Relaxed point defects in Ga4In2S5Se (Cc)

Each is one defect in a periodic cell, named by the atoms that it adds and removes. Nearby atoms may have rearranged, and its site needn't be the most stable one. Unless it was free, the lattice is the bulk crystal's, which may come from another functional.

Se in place of one In atom (Ga24In11S30Se7, charge -2, atomic moments summing to 0.6 μB), relaxed in r2SCAN+rVV10:
72
Lattice="11.097 0 -0.0008 5.5485 9.6264 -0.0004 -0.0235 0 15.9709" pbc="T T T"
Se 5.531 0.912 1.343
S 7.299 4.335 1.484
S 9.303 1.172 1.559
Se 11.177 4.198 1.614
Se 5.606 7.435 1.59
S 1.713 1.059 1.699
S 3.768 4.384 1.691
S 12.874 7.462 1.666
S 9.265 7.577 1.694
Ga 7.366 2.163 2.327
Ga 13.024 5.377 2.682
Ga 7.434 8.597 2.7
Ga 5.622 5.295 2.839
Ga 11.108 8.531 2.779
In 3.73 2.131 2.855
Ga 11.045 2.079 2.877
In 9.162 5.334 2.914
In 14.757 8.654 2.923
Se 7.085 2.408 4.596
Ga 5.732 5.234 5.326
In 13.023 5.35 5.269
In 7.402 8.558 5.306
Ga 11.128 8.611 5.258
Ga 3.761 2.079 5.434
Ga 10.984 2.062 5.378
Ga 9.179 5.349 5.527
Ga 14.805 8.716 5.53
S 11.046 4.213 6.349
S 5.437 7.392 6.331
S 5.475 0.946 6.397
S 1.84 1.205 6.405
S 3.885 4.198 6.379
S 9.424 7.495 6.393
S 12.925 7.616 6.384
S 9.503 0.984 6.679
S 7.428 4.703 6.735
Se 11.143 2.237 9.474
Se 5.568 5.43 9.479
Se 11.136 8.635 9.474
S 3.69 2.02 9.604
S 7.228 2.18 9.57
S 9.263 5.22 9.614
S 12.788 5.383 9.584
S 14.785 8.424 9.598
S 7.234 8.591 9.567
Ga 1.84 1.032 10.58
Ga 7.391 4.25 10.571
Ga 12.94 7.448 10.592
Ga 5.51 1.112 10.731
In 9.167 1.056 10.721
Ga 5.507 7.53 10.737
In 9.163 7.469 10.743
In 3.615 4.263 10.769
Ga 11.072 4.318 10.763
In 1.804 1.046 13.185
Ga 5.496 1.073 13.208
In 7.354 4.269 13.178
Ga 11.062 4.291 13.238
Ga 5.505 7.501 13.219
In 12.91 7.459 13.194
Ga 9.189 1.064 13.326
Ga 9.177 7.477 13.341
Ga 3.629 4.276 13.364
S 7.326 2.012 14.342
S 3.761 2.17 14.348
S 10.955 2.218 14.319
S 5.408 5.436 14.319
S 10.955 8.63 14.301
S 14.862 8.597 14.349
S 12.878 5.224 14.399
S 9.312 5.382 14.354
S 7.328 8.429 14.373

Se in place of one Ga atom (Ga23In12S30Se7, charge +1), loosely relaxed in r2SCAN+rVV10:
72
Lattice="11.097 0 -0.0008 5.5485 9.6264 -0.0004 -0.0235 0 15.9709" pbc="T T T"
S 1.741 1.013 1.537
S 9.273 1.187 1.528
Se 11.193 4.179 1.454
Se 5.679 7.396 1.459
S 3.728 4.409 1.573
S 12.86 7.469 1.59
S 9.329 7.601 1.606
Se 5.734 1.083 1.801
S 7.236 4.073 1.939
Ga 11.008 2.017 2.648
Ga 12.984 5.381 2.569
Ga 7.468 8.586 2.586
In 14.796 8.703 2.698
In 3.524 2.211 2.779
Ga 5.461 5.394 2.776
In 9.316 5.351 2.816
Ga 11.15 8.426 2.811
Se 6.744 2.502 3.466
Ga 11.11 2.122 5.153
In 12.969 5.339 5.19
Ga 5.469 5.36 5.232
In 7.442 8.564 5.199
Ga 11.151 8.434 5.265
Ga 14.787 8.53 5.304
Ga 3.61 2.214 5.358
Ga 9.31 5.362 5.401
S 5.423 0.967 6.191
S 11.033 4.16 6.344
S 5.475 7.424 6.335
S 1.803 1.19 6.377
S 3.81 4.242 6.433
S 7.365 4.512 6.379
S 9.388 7.436 6.419
S 12.962 7.58 6.408
S 9.528 0.913 6.488
In 7.46 2.12 6.915
Se 5.568 5.442 9.435
Se 11.136 8.643 9.426
S 3.687 2.033 9.543
S 7.268 2.184 9.548
Se 11.13 2.239 9.465
S 7.233 8.61 9.538
S 9.246 5.249 9.55
S 12.778 5.402 9.557
S 14.783 8.442 9.571
Ga 1.849 1.043 10.566
Ga 7.395 4.329 10.553
Ga 12.936 7.465 10.581
Ga 5.443 1.081 10.702
In 3.604 4.269 10.739
Ga 11.052 4.344 10.726
Ga 5.512 7.546 10.71
In 9.158 7.492 10.727
In 9.237 1.016 10.79
In 1.81 1.07 13.174
Ga 5.502 1.099 13.197
In 7.356 4.261 13.161
Ga 11.046 4.308 13.203
Ga 5.502 7.512 13.194
In 12.904 7.484 13.184
Ga 3.631 4.284 13.338
Ga 9.183 7.501 13.333
Ga 9.18 1.069 13.395
S 3.773 2.184 14.337
S 10.961 2.243 14.3
S 12.871 5.236 14.349
S 5.417 5.438 14.283
S 9.296 5.396 14.329
S 7.325 8.446 14.337
S 14.864 8.586 14.35
S 10.954 8.67 14.303
S 7.309 2.032 14.351

Se in place of one Ga atom (Ga23In12S30Se7, charge -1), loosely relaxed in r2SCAN+rVV10:
72
Lattice="11.097 0 -0.0008 5.5485 9.6264 -0.0004 -0.0235 0 15.9709" pbc="T T T"
S 2.012 0.897 1.294
Se 11.211 4.251 1.431
Se 5.776 0.965 1.545
S 9.318 1.098 1.538
Se 5.62 7.359 1.504
S 7.38 4.226 1.741
S 3.743 4.398 1.656
S 9.377 7.491 1.679
S 12.915 7.468 1.688
Ga 11.328 1.958 2.202
Ga 7.494 8.522 2.497
In 3.748 2.128 2.738
Ga 7.574 2.131 2.746
Ga 13.006 5.38 2.712
Ga 5.585 5.278 2.807
Ga 11.161 8.504 2.829
In 14.83 8.587 2.94
In 9.32 5.298 3.008
Se 11.537 2.479 4.527
In 7.304 8.582 5.077
Ga 3.734 2.164 5.324
Ga 5.548 5.334 5.275
In 12.792 5.309 5.317
Ga 11.094 8.593 5.307
In 7.619 2.106 5.374
Ga 9.316 5.435 5.645
Ga 14.742 8.685 5.564
S 1.628 1.334 6.052
S 5.467 7.414 6.347
S 5.456 1.049 6.357
S 3.786 4.232 6.353
S 7.359 4.424 6.426
S 12.886 7.619 6.415
S 9.227 7.665 6.384
S 9.271 0.951 6.727
S 10.996 4.657 6.865
Se 11.129 2.214 9.475
Se 5.565 5.41 9.485
Se 11.116 8.617 9.479
S 3.664 1.996 9.619
S 7.201 2.172 9.615
S 12.793 5.37 9.641
S 14.777 8.399 9.628
S 7.216 8.589 9.613
S 9.203 5.215 9.652
Ga 1.815 1.033 10.628
Ga 7.356 4.235 10.633
Ga 12.92 7.446 10.623
In 9.155 1.038 10.735
Ga 5.481 1.083 10.757
In 3.621 4.239 10.793
Ga 11.04 4.304 10.754
Ga 5.491 7.501 10.765
In 9.154 7.465 10.78
In 1.804 1.039 13.227
Ga 5.493 1.057 13.239
In 7.333 4.248 13.226
Ga 11.038 4.277 13.232
Ga 5.486 7.47 13.242
In 12.888 7.466 13.221
Ga 9.172 1.045 13.339
Ga 3.641 4.258 13.384
Ga 9.184 7.464 13.375
S 10.937 2.207 14.328
S 7.322 1.991 14.376
S 3.767 2.161 14.383
S 12.868 5.207 14.377
S 5.397 5.418 14.37
S 9.301 5.364 14.374
S 7.314 8.404 14.378
S 10.943 8.628 14.361
S 14.854 8.582 14.368

Se in place of one Ga atom (Ga23In12S30Se7, charge -3), loosely relaxed in r2SCAN+rVV10:
72
Lattice="11.097 0 -0.0008 5.5485 9.6264 -0.0004 -0.0235 0 15.9709" pbc="T T T"
S 1.916 0.989 1.313
S 9.166 1.09 1.322
Se 11.163 4.326 1.287
Se 5.63 1.016 1.642
Se 5.588 7.444 1.629
S 3.729 4.334 1.723
S 7.346 4.279 1.706
S 9.297 7.57 1.689
S 12.885 7.445 1.759
Ga 11.122 2.046 2.138
Ga 7.476 8.66 2.632
Ga 7.549 2.145 2.657
Ga 12.943 5.313 2.681
Ga 5.559 5.297 2.821
Ga 11.109 8.505 2.857
In 3.559 2.098 2.988
In 9.332 5.328 2.965
In 14.776 8.752 2.994
Se 11.101 1.95 4.408
In 7.177 9.075 5.198
In 7.951 2.104 5.252
In 12.729 5.035 5.27
Ga 5.572 5.343 5.264
Ga 11.077 8.546 5.322
Ga 3.753 2.036 5.625
Ga 9.344 5.47 5.602
Ga 14.655 8.615 5.627
S 5.71 1.034 6.253
S 7.407 4.399 6.346
S 12.839 7.41 6.342
S 5.474 7.451 6.279
S 9.206 7.636 6.321
S 3.825 4.252 6.371
S 10.935 4.477 6.811
S 9.125 0.789 6.946
S 2.201 1.096 6.917
Se 11.142 2.222 9.418
Se 5.603 5.429 9.449
Se 11.148 8.65 9.414
S 3.722 2.048 9.65
S 7.233 2.199 9.61
S 9.23 5.233 9.63
S 12.819 5.376 9.602
S 14.81 8.393 9.641
S 7.232 8.583 9.599
Ga 1.839 1.05 10.557
Ga 7.381 4.262 10.618
Ga 12.922 7.455 10.579
Ga 5.525 1.093 10.744
In 9.188 1.053 10.703
Ga 11.07 4.3 10.708
In 9.197 7.495 10.734
In 3.662 4.291 10.787
Ga 5.528 7.492 10.766
In 1.824 1.052 13.161
Ga 5.515 1.061 13.215
In 7.341 4.273 13.205
Ga 11.067 4.293 13.183
Ga 5.516 7.471 13.234
In 12.895 7.482 13.175
Ga 9.189 1.061 13.305
Ga 9.208 7.499 13.33
Ga 3.674 4.291 13.369
S 7.336 2.01 14.344
S 3.781 2.176 14.335
S 10.962 2.223 14.276
S 12.89 5.23 14.34
S 9.325 5.391 14.314
S 7.342 8.429 14.348
S 14.867 8.59 14.322
S 5.422 5.435 14.389
S 10.965 8.641 14.35

Se in place of one Ga atom (Ga23In12S30Se7, charge +2, atomic moments summing to 0.6 μB), loosely relaxed in r2SCAN+rVV10:
72
Lattice="11.097 0 -0.0008 5.5485 9.6264 -0.0004 -0.0235 0 15.9709" pbc="T T T"
S 1.649 1.019 1.546
Se 11.154 4.176 1.477
S 3.7 4.42 1.537
Se 5.634 7.403 1.469
S 12.848 7.466 1.54
Se 5.64 1.057 1.608
S 9.272 7.599 1.559
S 9.2 1.213 1.663
S 7.22 4.139 1.692
Ga 12.965 5.388 2.562
Ga 7.439 8.587 2.593
In 3.484 2.226 2.739
Ga 11.114 8.405 2.742
Ga 11.033 2.075 2.759
Ga 5.451 5.355 2.757
In 9.258 5.376 2.806
In 14.757 8.602 2.768
Se 6.968 2.396 3.086
Ga 11.117 2.137 5.249
Ga 5.507 5.317 5.235
In 12.97 5.345 5.187
Ga 11.141 8.416 5.208
In 7.434 8.564 5.2
Ga 3.616 2.212 5.329
Ga 9.274 5.357 5.41
Ga 14.771 8.535 5.367
S 5.619 1.069 5.781
S 5.473 7.396 6.315
S 1.849 1.186 6.39
S 3.815 4.225 6.407
S 11.028 4.194 6.357
S 9.391 7.459 6.396
S 12.927 7.584 6.402
S 9.528 0.92 6.522
S 7.368 4.53 6.451
In 7.447 2.129 7.047
Se 11.142 8.651 9.437
Se 11.14 2.246 9.475
Se 5.568 5.438 9.458
S 3.704 2.036 9.559
S 7.269 2.184 9.61
S 9.261 5.25 9.573
S 12.789 5.398 9.589
S 14.789 8.433 9.583
S 7.242 8.603 9.562
Ga 1.859 1.045 10.571
Ga 7.405 4.352 10.578
Ga 12.94 7.466 10.6
Ga 5.43 1.067 10.744
Ga 5.516 7.542 10.733
In 9.267 1.002 10.8
In 3.614 4.266 10.777
Ga 11.061 4.342 10.758
In 9.172 7.492 10.753
In 1.817 1.068 13.183
Ga 5.502 1.095 13.235
In 7.364 4.27 13.182
Ga 11.049 4.303 13.235
Ga 5.508 7.514 13.22
In 12.909 7.486 13.207
Ga 9.19 1.066 13.394
Ga 3.638 4.281 13.375
Ga 9.192 7.5 13.362
S 10.964 2.23 14.322
S 5.427 5.44 14.308
S 10.961 8.667 14.337
S 7.325 2.033 14.356
S 3.771 2.178 14.371
S 12.874 5.236 14.375
S 9.301 5.396 14.357
S 7.33 8.45 14.358
S 14.869 8.595 14.374

Se in place of one Ga atom (Ga23In12S30Se7, charge -2, atomic moments summing to 0.6 μB), loosely relaxed in r2SCAN+rVV10:
72
Lattice="11.097 0 -0.0008 5.5485 9.6264 -0.0004 -0.0235 0 15.9709" pbc="T T T"
Se 11.185 4.406 1.281
S 1.859 1.04 1.416
S 9.197 1.143 1.388
Se 5.605 1.031 1.62
Se 5.601 7.468 1.643
S 7.319 4.275 1.658
S 3.758 4.362 1.662
S 12.892 7.522 1.713
S 9.271 7.645 1.676
Ga 11.104 2.182 2.205
Ga 13.008 5.391 2.606
Ga 7.508 2.159 2.658
Ga 7.449 8.689 2.683
Ga 5.565 5.308 2.808
In 9.272 5.384 2.845
Ga 11.107 8.532 2.842
In 3.587 2.154 2.964
In 14.779 8.755 2.991
Se 10.931 2.04 4.504
In 12.916 5.2 5.194
In 7.826 2.059 5.258
Ga 5.591 5.307 5.266
Ga 11.105 8.531 5.313
In 7.357 8.84 5.305
Ga 9.319 5.379 5.445
Ga 3.691 2.037 5.595
Ga 14.709 8.621 5.636
S 5.634 1.009 6.269
S 7.431 4.37 6.346
S 5.49 7.401 6.31
S 3.845 4.234 6.394
S 11.013 4.173 6.389
S 12.862 7.425 6.386
S 9.327 7.471 6.379
S 9.077 0.789 6.946
S 2.147 1.049 6.861
Se 11.142 8.652 9.444
Se 11.138 2.222 9.453
Se 5.603 5.427 9.465
S 3.715 2.038 9.641
S 7.23 2.195 9.614
S 9.25 5.226 9.615
S 12.798 5.375 9.603
S 14.804 8.387 9.648
S 7.232 8.579 9.606
Ga 1.845 1.042 10.573
Ga 7.395 4.258 10.612
Ga 12.919 7.452 10.596
In 9.175 1.042 10.721
Ga 11.065 4.301 10.743
In 9.191 7.483 10.748
Ga 5.517 1.103 10.761
In 3.65 4.279 10.78
Ga 5.524 7.495 10.777
In 1.821 1.054 13.181
Ga 5.508 1.07 13.236
In 7.349 4.275 13.21
Ga 11.063 4.295 13.218
Ga 5.513 7.48 13.248
In 12.898 7.484 13.195
Ga 9.187 1.061 13.327
Ga 9.2 7.497 13.349
Ga 3.667 4.286 13.373
S 10.96 2.223 14.301
S 9.32 5.393 14.342
S 14.866 8.592 14.347
S 7.334 2.016 14.359
S 3.773 2.179 14.358
S 12.893 5.232 14.357
S 5.42 5.435 14.382
S 7.338 8.434 14.369
S 10.961 8.642 14.356

S in place of one In atom (Ga24In11S31Se6, charge +1), loosely relaxed in r2SCAN+rVV10:
72
Lattice="11.097 0 -0.0008 5.5485 9.6264 -0.0004 -0.0235 0 15.9709" pbc="T T T"
S 1.561 0.875 1.357
Se 11.249 4.169 1.429
Se 5.56 7.261 1.457
S 9.166 1.159 1.565
S 7.37 4.268 1.61
S 12.826 7.475 1.622
S 9.307 7.577 1.551
Se 5.417 1.214 1.767
S 3.906 4.187 2.006
Ga 7.397 8.585 2.44
Ga 11.148 1.988 2.59
Ga 7.517 2.246 2.699
Ga 12.886 5.385 2.689
In 9.319 5.361 2.777
Ga 11.035 8.439 2.809
In 14.808 8.579 2.777
Ga 5.774 5.351 2.904
S 3.897 2.37 3.021
Ga 11.158 2.159 5.074
In 7.502 8.533 5.054
In 7.597 2.212 5.284
Ga 5.744 5.423 5.349
In 12.987 5.415 5.279
Ga 11.155 8.52 5.273
Ga 9.331 5.376 5.397
Ga 14.878 8.588 5.376
Ga 3.901 2.246 5.543
S 1.969 1.243 6.135
S 5.608 1.008 6.318
S 11.087 4.163 6.324
S 9.535 1.039 6.379
S 3.919 4.334 6.371
S 5.579 7.498 6.376
S 9.41 7.475 6.39
S 12.992 7.659 6.416
S 7.502 4.431 6.489
Se 11.099 2.202 9.499
Se 5.547 5.416 9.498
Se 11.092 8.627 9.486
S 3.646 1.995 9.602
S 7.199 2.162 9.595
S 9.207 5.214 9.618
S 12.746 5.378 9.587
S 14.753 8.425 9.611
S 7.204 8.582 9.607
Ga 1.804 1.02 10.631
Ga 7.359 4.23 10.61
Ga 12.904 7.447 10.604
In 9.126 1.038 10.787
Ga 5.463 1.101 10.754
In 3.572 4.239 10.766
Ga 11.02 4.307 10.758
Ga 5.467 7.523 10.76
In 9.134 7.456 10.785
In 1.763 1.034 13.238
Ga 5.449 1.073 13.238
In 7.316 4.236 13.215
Ga 11.012 4.28 13.238
Ga 5.455 7.472 13.24
In 12.864 7.461 13.207
Ga 9.128 1.048 13.388
Ga 3.588 4.246 13.358
Ga 9.151 7.463 13.382
S 10.902 2.217 14.334
S 5.358 5.4 14.331
S 10.921 8.639 14.348
S 7.265 1.993 14.41
S 3.722 2.163 14.389
S 12.842 5.212 14.383
S 9.272 5.361 14.379
S 7.284 8.395 14.381
S 14.819 8.572 14.382

S in place of one In atom (Ga24In11S31Se6, charge -1), loosely relaxed in r2SCAN+rVV10:
72
Lattice="11.097 0 -0.0008 5.5485 9.6264 -0.0004 -0.0235 0 15.9709" pbc="T T T"
Se 5.499 0.876 1.367
S 1.647 1.01 1.642
Se 11.181 4.163 1.587
S 3.783 4.392 1.644
Se 5.648 7.362 1.559
S 12.916 7.408 1.561
S 9.248 7.493 1.629
S 9.216 1.16 1.744
S 7.302 4.197 1.715
Ga 7.249 2.037 2.492
Ga 13.027 5.353 2.642
Ga 11.124 8.403 2.644
In 3.62 2.14 2.746
Ga 7.45 8.557 2.662
Ga 11.065 2.084 2.909
Ga 5.585 5.288 2.895
In 14.79 8.526 2.91
In 9.232 5.313 2.958
S 6.811 2.352 4.709
Ga 11.233 8.47 5.088
In 13.057 5.361 5.25
Ga 3.643 2.174 5.324
In 7.433 8.572 5.274
Ga 11.038 2.101 5.398
Ga 5.733 5.315 5.378
Ga 14.858 8.699 5.51
Ga 9.26 5.403 5.568
S 5.672 1.09 5.884
S 1.886 1.199 6.436
S 3.904 4.2 6.397
S 11.108 4.242 6.395
S 5.487 7.448 6.393
S 9.511 7.612 6.371
S 12.963 7.628 6.378
S 9.43 1.048 6.542
S 7.478 4.758 6.712
Se 11.153 2.231 9.487
Se 5.579 5.432 9.494
Se 11.154 8.651 9.483
S 3.712 2.015 9.612
S 7.238 2.178 9.573
S 9.278 5.227 9.618
S 12.802 5.388 9.598
S 14.802 8.429 9.603
S 7.251 8.59 9.585
Ga 1.856 1.034 10.593
Ga 7.407 4.248 10.571
Ga 12.959 7.456 10.602
In 9.173 1.056 10.737
Ga 5.527 1.119 10.76
In 3.628 4.26 10.781
Ga 11.082 4.319 10.768
Ga 5.518 7.533 10.753
In 9.184 7.473 10.761
In 1.814 1.049 13.198
Ga 5.511 1.082 13.237
In 7.369 4.263 13.179
Ga 11.067 4.286 13.244
Ga 5.515 7.5 13.235
In 12.927 7.46 13.206
Ga 9.193 1.062 13.342
Ga 3.642 4.271 13.378
Ga 9.189 7.472 13.361
S 10.961 2.215 14.331
S 5.425 5.429 14.328
S 10.968 8.63 14.315
S 7.34 2.018 14.371
S 3.768 2.169 14.372
S 12.885 5.22 14.402
S 9.319 5.375 14.369
S 7.339 8.431 14.384
S 14.875 8.598 14.368

S in place of one In atom (Ga24In11S31Se6, charge -3), relaxed in r2SCAN+rVV10:
72
Lattice="11.097 0 -0.0008 5.5485 9.6264 -0.0004 -0.0235 0 15.9709" pbc="T T T"
Se 5.611 0.879 1.217
S 7.383 4.433 1.353
S 9.372 1.201 1.587
Se 11.261 4.214 1.612
Se 5.676 7.468 1.569
S 1.866 1.093 1.738
S 12.922 7.456 1.704
S 3.861 4.332 1.798
S 9.343 7.598 1.774
Ga 7.41 2.253 2.177
Ga 13.101 5.369 2.717
Ga 7.488 8.65 2.708
Ga 5.733 5.305 2.829
Ga 11.187 8.62 2.832
Ga 11.191 2.079 2.853
In 9.212 5.316 2.906
In 14.823 8.651 2.919
In 4.143 2.111 3.083
S 6.71 2.428 4.205
Ga 10.996 2.061 5.34
Ga 5.789 5.162 5.313
In 13.037 5.362 5.295
In 7.409 8.539 5.315
Ga 11.159 8.754 5.346
Ga 9.171 5.279 5.519
Ga 14.835 8.697 5.524
Ga 3.733 1.978 5.624
S 9.446 7.435 6.329
S 3.893 4.196 6.388
S 11.067 4.196 6.356
S 5.454 7.369 6.357
S 12.951 7.631 6.403
S 9.313 1.092 6.47
S 1.741 1.162 6.49
S 5.332 0.877 6.733
S 7.441 4.585 6.73
Se 11.1 2.215 9.457
Se 5.545 5.419 9.459
Se 11.107 8.605 9.461
S 3.642 2.012 9.617
S 7.192 2.167 9.559
S 9.227 5.2 9.597
S 12.754 5.37 9.581
S 14.754 8.414 9.595
S 7.197 8.577 9.57
Ga 1.792 1.019 10.585
Ga 7.357 4.235 10.562
Ga 12.907 7.437 10.595
In 9.125 1.045 10.712
Ga 5.473 1.088 10.707
Ga 11.035 4.3 10.749
In 9.133 7.448 10.724
Ga 5.471 7.511 10.735
In 3.59 4.26 10.757
In 1.772 1.035 13.194
Ga 5.464 1.057 13.186
In 7.326 4.269 13.173
Ga 11.042 4.273 13.227
In 12.892 7.441 13.196
Ga 5.478 7.49 13.222
Ga 9.168 1.053 13.319
Ga 9.15 7.46 13.32
Ga 3.604 4.264 13.352
S 7.298 2.003 14.315
S 3.737 2.158 14.334
S 10.924 2.209 14.324
S 5.375 5.425 14.321
S 9.296 5.37 14.338
S 10.924 8.613 14.278
S 12.856 5.206 14.396
S 7.308 8.413 14.37
S 14.837 8.591 14.352

S in place of one In atom (Ga24In11S31Se6, charge -2, atomic moments summing to 0.6 μB), loosely relaxed in r2SCAN+rVV10:
72
Lattice="11.097 0 -0.0008 5.5485 9.6264 -0.0004 -0.0235 0 15.9709" pbc="T T T"
Se 5.641 0.982 1.405
S 7.363 4.44 1.423
Se 5.648 7.497 1.546
S 9.332 1.232 1.642
Se 11.265 4.213 1.552
S 1.79 1.087 1.699
S 3.81 4.378 1.705
S 12.897 7.501 1.706
S 9.344 7.672 1.701
Ga 7.446 2.332 2.357
Ga 13.069 5.4 2.679
Ga 7.476 8.632 2.696
Ga 5.656 5.351 2.775
In 9.272 5.4 2.809
In 3.816 2.142 2.945
Ga 11.14 2.124 2.866
Ga 11.168 8.612 2.869
In 14.807 8.658 2.935
S 6.843 2.431 4.452
Ga 5.694 5.267 5.243
Ga 11.02 2.065 5.349
In 13.031 5.352 5.266
In 7.44 8.568 5.305
Ga 9.251 5.303 5.399
Ga 11.13 8.669 5.377
Ga 3.812 2.028 5.53
Ga 14.845 8.675 5.538
S 11.065 4.205 6.348
S 1.804 1.199 6.425
S 3.905 4.215 6.364
S 7.456 4.326 6.361
S 5.507 7.363 6.368
S 9.395 7.378 6.381
S 12.959 7.6 6.413
S 9.398 1.04 6.525
S 5.287 0.826 6.701
Se 11.11 2.206 9.463
Se 5.561 5.401 9.469
Se 11.114 8.589 9.49
S 3.653 2.001 9.613
S 7.202 2.151 9.576
S 9.219 5.193 9.603
S 12.764 5.357 9.592
S 14.763 8.395 9.605
S 7.21 8.567 9.582
Ga 1.804 1.014 10.589
Ga 7.365 4.215 10.589
Ga 12.918 7.42 10.612
In 9.143 1.029 10.726
Ga 5.475 1.08 10.724
Ga 11.035 4.289 10.749
Ga 5.484 7.499 10.743
In 3.599 4.239 10.767
In 9.138 7.437 10.754
In 1.784 1.033 13.194
Ga 5.478 1.058 13.204
In 7.334 4.251 13.196
Ga 11.036 4.268 13.229
In 12.896 7.444 13.209
Ga 5.483 7.481 13.228
Ga 9.165 1.045 13.331
Ga 9.163 7.457 13.349
Ga 3.618 4.258 13.364
S 10.929 2.201 14.321
S 5.387 5.419 14.333
S 10.936 8.619 14.308
S 7.305 1.994 14.351
S 3.747 2.152 14.352
S 12.858 5.198 14.387
S 9.298 5.362 14.36
S 7.311 8.412 14.373
S 14.847 8.583 14.361

S in place of one Ga atom (Ga23In12S31Se6, charge +1), loosely relaxed in r2SCAN+rVV10:
72
Lattice="11.097 0 -0.0008 5.5485 9.6264 -0.0004 -0.0235 0 15.9709" pbc="T T T"
Se 5.648 0.985 1.39
Se 11.201 4.213 1.475
Se 5.651 7.351 1.526
S 9.268 7.614 1.533
S 1.701 1.038 1.581
S 3.76 4.394 1.587
S 12.862 7.462 1.561
S 9.107 1.391 1.938
S 7.377 4.058 1.945
Ga 13.022 5.384 2.57
Ga 7.468 8.591 2.59
Ga 11.099 8.622 2.627
In 3.783 2.095 2.676
Ga 11.188 2.16 2.794
In 9.332 5.484 2.812
In 14.731 8.526 2.824
Ga 5.473 5.284 2.858
S 8.034 2.571 3.271
Ga 11.139 8.537 5.128
In 12.975 5.369 5.19
In 7.451 8.587 5.195
Ga 3.68 2.21 5.279
Ga 11.155 2.197 5.252
Ga 5.495 5.348 5.31
Ga 9.316 5.406 5.391
Ga 14.78 8.544 5.41
S 5.369 0.954 6.326
S 1.861 1.22 6.359
S 3.799 4.233 6.425
S 11.04 4.228 6.386
S 7.392 4.571 6.45
S 5.485 7.435 6.357
S 9.417 7.496 6.373
S 12.908 7.623 6.378
S 9.507 0.976 6.462
In 7.398 2.158 6.859
Se 11.137 2.218 9.446
Se 5.56 5.42 9.439
Se 11.131 8.613 9.441
S 7.258 2.165 9.523
S 9.248 5.223 9.547
S 14.781 8.413 9.548
S 7.228 8.585 9.531
S 3.684 2.008 9.554
S 12.78 5.376 9.553
Ga 7.394 4.298 10.538
Ga 1.843 1.015 10.563
Ga 12.941 7.437 10.575
In 9.229 0.998 10.741
Ga 5.446 1.059 10.708
In 3.602 4.244 10.743
Ga 11.053 4.317 10.719
Ga 5.505 7.527 10.707
In 9.147 7.463 10.728
In 7.352 4.234 13.143
In 1.806 1.034 13.168
Ga 5.498 1.069 13.205
Ga 11.042 4.285 13.196
Ga 5.496 7.49 13.193
In 12.904 7.45 13.172
Ga 9.168 1.05 13.339
Ga 3.624 4.257 13.333
Ga 9.168 7.465 13.326
S 7.317 2.008 14.336
S 3.76 2.16 14.325
S 10.944 2.21 14.281
S 12.866 5.207 14.349
S 5.416 5.412 14.273
S 9.289 5.361 14.322
S 7.314 8.416 14.343
S 10.95 8.622 14.27
S 14.858 8.583 14.337

S in place of one Ga atom (Ga23In12S31Se6, charge -1), loosely relaxed in r2SCAN+rVV10:
72
Lattice="11.097 0 -0.0008 5.5485 9.6264 -0.0004 -0.0235 0 15.9709" pbc="T T T"
S 1.994 0.913 1.33
Se 11.212 4.241 1.445
Se 5.791 0.963 1.535
Se 5.612 7.363 1.494
S 9.341 1.114 1.609
S 3.743 4.41 1.646
S 7.374 4.227 1.74
S 9.375 7.497 1.671
S 12.905 7.461 1.696
Ga 11.341 1.983 2.288
Ga 7.488 8.516 2.491
In 3.771 2.139 2.72
Ga 13.002 5.372 2.717
Ga 7.562 2.141 2.765
Ga 5.582 5.286 2.804
Ga 11.154 8.51 2.829
In 9.316 5.303 3.003
In 14.823 8.568 2.95
S 11.632 2.459 4.503
In 7.289 8.561 5.067
Ga 3.74 2.166 5.301
Ga 5.532 5.337 5.276
In 12.764 5.279 5.314
Ga 11.08 8.586 5.307
In 7.601 2.105 5.386
Ga 9.302 5.424 5.637
Ga 14.733 8.67 5.568
S 1.582 1.372 5.931
S 3.773 4.225 6.349
S 5.438 1.041 6.363
S 7.341 4.425 6.426
S 5.461 7.412 6.362
S 12.872 7.604 6.409
S 9.212 7.66 6.384
S 9.292 0.959 6.689
S 10.971 4.617 6.846
Se 11.135 2.213 9.472
Se 5.568 5.412 9.49
Se 11.118 8.621 9.482
S 3.669 1.998 9.623
S 7.206 2.173 9.615
S 9.207 5.218 9.65
S 12.795 5.371 9.635
S 14.78 8.399 9.626
S 7.221 8.589 9.618
Ga 1.819 1.034 10.631
Ga 7.362 4.236 10.634
Ga 12.922 7.447 10.62
In 9.16 1.038 10.734
Ga 5.486 1.087 10.761
In 3.621 4.241 10.795
Ga 11.043 4.305 10.751
Ga 5.494 7.503 10.767
In 9.16 7.464 10.783
In 1.808 1.041 13.231
Ga 5.499 1.06 13.242
In 7.339 4.249 13.227
Ga 11.045 4.277 13.231
Ga 5.491 7.475 13.245
In 12.895 7.464 13.22
Ga 9.179 1.048 13.338
Ga 3.642 4.261 13.387
Ga 9.187 7.467 13.379
S 10.942 2.209 14.331
S 7.33 1.992 14.377
S 3.771 2.163 14.385
S 12.87 5.209 14.381
S 5.402 5.421 14.367
S 9.307 5.365 14.373
S 7.319 8.408 14.384
S 10.95 8.63 14.359
S 14.857 8.586 14.369
